Relaxed crystal structures

BiBO3 (Pnma), relaxed in r2SCAN:
{"group": "Pnma", "cell": {"a": 5.922, "b": 5.128, "c": 8.19}, "sites": [["Bi", "4c", 0.729, 0.25, 0.398], ["B", "4c", 0.9263, 0.25, 0.7935], ["O", "4c", 0.8943, 0.25, 0.9604], ["O", "8d", 0.9319, 0.4845, 0.7129]]}

BiBO3 (P21/c), relaxed in r2SCAN:
{"group": "P2_1/c", "cell": {"a": 6.545, "b": 4.684, "c": 8.852, "beta": 110.43}, "sites": [["Bi", "4e", 0.2273, 0.7737, 0.9872], ["B", "4e", 0.2815, 0.2167, 0.2371], ["O", "4e", 0.1968, 0.3472, 0.0878], ["O", "4e", 0.4291, 0.3461, 0.3667], ["O", "4e", 0.196, 0.9503, 0.246]]}
